Relaxed structures: ZnO/Mg0.25Cd0.0625Zn0.6875O on ZnO(10−10)

Each layer is strained to the substrate's lattice, and an alloy is one quasirandom cell.

Bulk Mg0.25Cd0.0625Zn0.6875O, strained in its (10-10) plane (1 Cd, 4 Mg, 16 O and 11 Zn atoms), relaxed in r2SCAN+rVV10:
32
Lattice="10.428 0 0 0 6.456 0 0 -3.228 5.6803" pbc="T T T"
O 0.894 1.604 0.937
O 5.886 1.613 0.928
Cd 9.143 1.62 0.918
Zn 3.919 4.843 0.933
O 5.888 4.844 0.901
Zn 3.893 1.603 0.952
Mg 9.087 4.837 0.957
O 0.64 4.855 0.958
Mg 1.337 -0.025 1.914
O 3.295 -0.018 1.909
Zn 6.453 -0.008 1.916
O 3.309 3.236 1.904
Zn 6.444 3.238 1.917
Zn 1.333 3.258 1.898
O 8.423 -0.108 1.967
O 8.411 3.336 1.969
O 0.673 -0.001 3.772
Zn 3.902 0.019 3.782
O 5.865 0.02 3.791
Zn 9.108 0.009 3.789
O 0.672 3.231 3.774
Zn 3.894 3.207 3.783
O 5.86 3.212 3.793
Zn 9.107 3.22 3.784
O 8.378 -1.614 4.596
Zn 1.345 -1.608 4.708
O 3.325 -1.615 4.733
Mg 6.425 -1.612 4.71
Mg 6.511 1.616 4.712
Zn 1.263 1.61 4.762
O 3.247 1.612 4.751
O 8.49 1.615 4.763

A superlattice of the two layers (2 Cd, 8 Mg, 64 O and 54 Zn atoms), relaxed in r2SCAN:
128
Lattice="10.428 0 0 0 6.456 0 0 0 22.5444" pbc="T T T"
O 0.666 1.619 0.904
Zn 3.9 1.619 0.913
O 5.876 1.619 0.895
Zn 9.115 1.62 0.934
O 0.661 4.847 0.894
Zn 3.902 4.847 0.91
O 5.88 4.847 0.889
Zn 9.109 4.848 0.904
Zn 1.292 0.002 1.841
O 3.268 0.004 1.847
Zn 6.497 0.006 1.844
O 8.478 0 1.848
Zn 1.292 3.237 1.842
O 3.267 3.234 1.847
Zn 6.497 3.234 1.844
O 8.478 3.241 1.849
O 0.665 0.009 3.71
Zn 3.897 0.01 3.714
O 5.872 0.01 3.71
Zn 9.115 0.01 3.705
O 0.665 3.234 3.711
Zn 3.897 3.233 3.715
O 5.872 3.233 3.71
Zn 9.115 3.233 3.705
O 8.482 1.621 4.64
Zn 1.294 4.85 4.648
O 3.268 4.849 4.648
Zn 6.503 4.85 4.641
O 8.478 4.85 4.622
Zn 1.291 1.621 4.657
O 3.267 1.621 4.657
Zn 6.506 1.621 4.651
O 0.663 1.618 6.527
Zn 3.898 1.618 6.525
O 5.874 1.616 6.519
Zn 9.112 1.617 6.505
O 0.668 4.847 6.518
Zn 3.897 4.846 6.513
O 5.87 4.845 6.506
Zn 9.12 4.847 6.472
Zn 6.503 3.236 7.448
O 8.479 3.247 7.406
O 8.48 6.444 7.409
Zn 6.504 6.454 7.449
Zn 1.291 0.001 7.467
O 3.266 0.001 7.459
Zn 1.291 3.235 7.464
O 3.266 3.234 7.46
O 0.662 3.228 9.337
Zn 3.898 3.246 9.325
O 5.868 3.247 9.313
Zn 9.108 3.259 9.263
Zn 3.896 6.433 9.323
O 5.867 6.429 9.314
Zn 9.111 6.422 9.265
O 0.665 6.453 9.341
O 8.403 1.612 10.04
Zn 1.344 1.617 10.246
Zn 6.445 1.61 10.242
O 3.32 1.611 10.263
Zn 1.273 4.836 10.308
O 3.25 4.84 10.288
Zn 6.521 4.838 10.271
O 8.508 4.839 10.289
O 5.893 1.604 12.14
Cd 9.118 1.614 12.076
Zn 3.908 4.837 12.145
O 5.875 4.835 12.133
O 0.873 1.6 12.153
Zn 3.896 1.598 12.151
Mg 9.097 4.831 12.164
O 0.642 4.854 12.18
O 3.305 3.226 13.108
Zn 6.455 3.229 13.124
Zn 1.326 3.25 13.112
Mg 1.335 6.434 13.118
O 3.29 6.438 13.112
Zn 6.466 6.437 13.123
O 8.42 3.327 13.166
O 8.433 6.345 13.162
Zn 3.908 0.011 14.978
O 5.874 0.01 14.998
Zn 9.109 0.002 14.993
O 0.669 3.226 14.984
Zn 3.899 3.205 14.983
O 5.868 3.206 15
Zn 9.106 3.212 14.991
O 0.672 6.449 14.968
O 8.392 4.835 15.818
O 3.253 1.606 15.94
Mg 6.508 1.609 15.914
Zn 1.341 4.846 15.909
O 3.324 4.838 15.929
Mg 6.442 4.835 15.908
Zn 1.27 1.599 15.951
O 8.484 1.607 15.971
O 0.643 1.627 17.824
Zn 3.92 1.613 17.799
O 5.887 1.612 17.773
Mg 9.099 1.607 17.837
O 0.881 4.828 17.812
Zn 3.903 4.831 17.824
O 5.9 4.838 17.805
Cd 9.127 4.845 17.843
Zn 1.336 0.029 18.759
O 3.314 0.008 18.766
Zn 6.449 0.013 18.791
Mg 1.345 3.2 18.77
O 3.298 3.208 18.77
Zn 6.458 3.21 18.789
O 8.415 0.132 18.875
O 8.426 3.092 18.873
O 0.667 0.004 20.623
Zn 3.901 0.003 20.645
O 0.671 3.227 20.612
Zn 3.907 3.225 20.641
O 5.873 0.003 20.67
Zn 9.111 0.022 20.696
O 5.877 3.227 20.667
Zn 9.116 3.209 20.699
Zn 1.288 1.62 21.582
O 3.267 1.616 21.586
Mg 6.492 1.615 21.579
O 8.454 1.616 21.641
Zn 1.289 4.839 21.57
O 3.27 4.841 21.58
Mg 6.493 4.843 21.571
O 8.461 4.843 21.589
